Relaxed crystal structures

MgIn2SnAs4 (I-4), relaxed in r2SCAN+rVV10:
{"group": "I-4", "cell": {"a": 6.045, "c": 12.12}, "sites": [["In", "2a", 0, 0, 0], ["In", "2c", 0, 0.5, 0.25], ["Sn", "2b", 0, 0, 0.5], ["Mg", "2d", 0, 0.5, 0.75], ["As", "8g", 0.2488, 0.2557, 0.873]]}

ZnIn2SnN4 (Pmn21), relaxed in r2SCAN+rVV10:
{"group": "Pmn2_1", "cell": {"a": 6.897, "b": 5.985, "c": 5.585}, "sites": [["In", "4b", 0.2496, 0.3309, 0], ["Zn", "2a", 0, 0.1649, 0.4999], ["Sn", "2a", 0, 0.8379, 0.0007], ["N", "2a", 0, 0.8435, 0.3712], ["N", "2a", 0, 0.1578, 0.8663], ["N", "4b", 0.2497, 0.3241, 0.3878]]}

Cd2SnGeN4 (Pc), relaxed in r2SCAN+rVV10:
{"group": "Pn", "cell": {"a": 7.003, "b": 5.832, "c": 5.576, "beta": 90.13}, "sites": [["Cd", "2a", 0.625, 0.8372, 0], ["Cd", "2a", 0.8772, 0.3238, 0.0025], ["Sn", "2a", 0.3735, 0.3221, 0.0037], ["Ge", "2a", 0.1251, 0.8212, 0.0041], ["N", "2a", 0.1095, 0.8076, 0.3368], ["N", "2a", 0.4061, 0.3088, 0.3718], ["N", "2a", 0.641, 0.8737, 0.4048], ["N", "2a", 0.8436, 0.3385, 0.4063]]}

CdIn2SnN4 (Pmn21), relaxed in r2SCAN+rVV10:
{"group": "Pmn2_1", "cell": {"a": 7.114, "b": 6.087, "c": 5.715}, "sites": [["In", "4b", 0.2489, 0.3318, 0], ["Cd", "2a", 0, 0.1655, 0.4982], ["Sn", "2a", 0, 0.8287, 0.0009], ["N", "2a", 0, 0.8146, 0.3623], ["N", "2a", 0, 0.1532, 0.8965], ["N", "4b", 0.2655, 0.3338, 0.3775]]}

CdIn2SnN4 (I-4), relaxed in r2SCAN+rVV10:
{"group": "I-4", "cell": {"a": 4.968, "c": 10.023}, "sites": [["In", "2a", 0, 0, 0], ["In", "2c", 0, 0.5, 0.25], ["Sn", "2b", 0, 0, 0.5], ["Cd", "2d", 0, 0.5, 0.75], ["N", "8g", 0.2667, 0.249, 0.8818]]}

CdIn2SnN4 (Pc), relaxed in r2SCAN+rVV10:
{"group": "Pn", "cell": {"a": 7.038, "b": 6.143, "c": 5.722, "beta": 89.98}, "sites": [["In", "2a", 0.625, 0.8376, 0], ["In", "2a", 0.8752, 0.3312, 0], ["Cd", "2a", 0.3738, 0.334, -0.0008], ["Sn", "2a", 0.1241, 0.8338, 0.0014], ["N", "2a", 0.133, 0.8365, 0.3621], ["N", "2a", 0.3816, 0.3329, 0.397], ["N", "2a", 0.6159, 0.8509, 0.3768], ["N", "2a", 0.8675, 0.3161, 0.3774]]}

CdIn2SnN4 (I-42m), relaxed in r2SCAN+rVV10:
{"group": "I-42m", "cell": {"a": 5.025, "c": 9.806}, "sites": [["Cd", "2a", 0, 0, 0], ["Sn", "2b", 0, 0, 0.5], ["In", "4d", 0, 0.5, 0.25], ["N", "8i", 0.2664, 0.2664, 0.1256]]}

CdIn2SnN4 (Pmc21), relaxed in r2SCAN+rVV10:
{"group": "Pmc2_1", "cell": {"a": 7.11, "b": 6.069, "c": 11.471}, "sites": [["In", "4c", 0.2503, 0.6594, 0], ["In", "4c", 0.2511, -0.0034, 0.2492], ["Sn", "2a", 0, 0.1578, -0.0004], ["Sn", "2b", 0.5, 0.497, 0.2497], ["Cd", "2b", 0.5, 0.1594, -0.0012], ["Cd", "2a", 0, 0.4946, 0.2492], ["N", "2a", 0, 0.1442, 0.1796], ["N", "2b", 0.5, 0.1728, 0.1954], ["N", "4c", 0.2664, 0.6616, 0.1878], ["N", "2a", 0, 0.5162, 0.4475], ["N", "2b", 0.5, 0.4916, 0.43], ["N", "4c", 0.2341, 0.006, 0.4371]]}

CdIn2SnN4 (Pmc21), relaxed in r2SCAN:
{"group": "Pmc2_1", "cell": {"a": 7.132, "b": 6.087, "c": 11.505}, "sites": [["In", "4c", 0.2503, 0.659, 0], ["In", "4c", 0.2512, -0.0035, 0.2492], ["Sn", "2a", 0, 0.1572, -0.0002], ["Sn", "2b", 0.5, 0.497, 0.2498], ["Cd", "2b", 0.5, 0.1591, -0.0011], ["Cd", "2a", 0, 0.4947, 0.2493], ["N", "2a", 0, 0.1438, 0.1796], ["N", "2b", 0.5, 0.1729, 0.1956], ["N", "4c", 0.2667, 0.6615, 0.1878], ["N", "2a", 0, 0.5169, 0.4478], ["N", "2b", 0.5, 0.4916, 0.4299], ["N", "4c", 0.2338, 0.0064, 0.4372]]}
